Relaxed structures from a DFT study of gaseous SnCl3(SMe); name: trichloro(methanethiolato)tin

They can include metastable forms and fragments. An ion may have rearranged or come apart. Learned potentials proposed many of the starting structures.

The neutral form of SnCl3(SMe) (1 C, 3 Cl, 3 H, 1 S and 1 Sn atoms, singlet), relaxed in ωB97X-D3(BJ):
9
pbc="F F F"
Sn -0.19 0.271 -1.433
Cl -1.125 -0.235 -3.455
Cl 2.091 0.344 -1.673
Cl -0.8 2.403 -0.842
C 0.084 -0.481 1.582
S -0.819 -1.265 0.206
H 1.156 -0.473 1.392
H -0.118 -1.094 2.46
H -0.279 0.53 1.762

The cation of SnCl3(SMe) (1 C, 3 Cl, 3 H, 1 S and 1 Sn atoms, charge +1, doublet), relaxed in ωB97X-D3(BJ):
9
pbc="F F F"
Sn -0.788 0.697 -1.288
Cl 1.182 1.762 -1.553
Cl -2.639 1.918 -1.617
Cl -0.813 -1.415 -2.074
C 0.733 -0.672 1.325
S -0.77 0.272 1.197
H 1.563 -0.052 0.967
H 0.654 -1.552 0.678
H 0.879 -0.958 2.365

The anion of SnCl3(SMe) (1 C, 3 Cl, 3 H, 1 S and 1 Sn atoms, charge -1, doublet), relaxed in ωB97X-D3(BJ):
9
pbc="F F F"
Sn -0.286 0.523 -1.594
Cl -0.983 -0.86 -3.559
Cl 2.107 0.293 -1.583
Cl -0.473 2.602 -0.178
C -0.001 -0.45 1.492
S -0.898 -1.125 0.064
H 1.066 -0.382 1.275
H -0.154 -1.137 2.326
H -0.377 0.537 1.757

The neutral form of SnCl2(SMe) (1 C, 2 Cl, 3 H, 1 S and 1 Sn atoms, doublet), relaxed in ωB97X-D3(BJ):
8
pbc="F F F"
Sn 0.712 -1.572 0.552
Cl 0.607 -0.289 2.505
Cl 2.887 -2.382 0.405
C -0.954 0.917 -0.627
S 0.428 -0.07 -1.278
H -0.733 1.289 0.372
H -1.067 1.762 -1.306
H -1.88 0.344 -0.623

The cation of SnCl2(SMe) (1 C, 2 Cl, 3 H, 1 S and 1 Sn atoms, charge +1, singlet), relaxed in ωB97X-D3(BJ):
8
pbc="F F F"
Sn 1.03 -1.267 0.426
Cl 0.054 -1.047 2.426
Cl 2.584 -2.858 0.303
C -0.841 1.111 -0.541
S 0.447 0.073 -1.322
H -0.436 1.687 0.287
H -1.141 1.79 -1.341
H -1.696 0.512 -0.238

The anion of SnCl2(SMe) (1 C, 2 Cl, 3 H, 1 S and 1 Sn atoms, charge -1, singlet), relaxed in ωB97X-D3(BJ):
8
pbc="F F F"
Sn -0.866 -0.711 -1.93
Cl -1.572 -2.146 -0.05
Cl -2.072 1.281 -1.111
C 0.863 0.35 0.751
S 1.321 -0.096 -0.947
H 1.766 0.656 1.284
H 0.147 1.172 0.746
H 0.414 -0.506 1.257
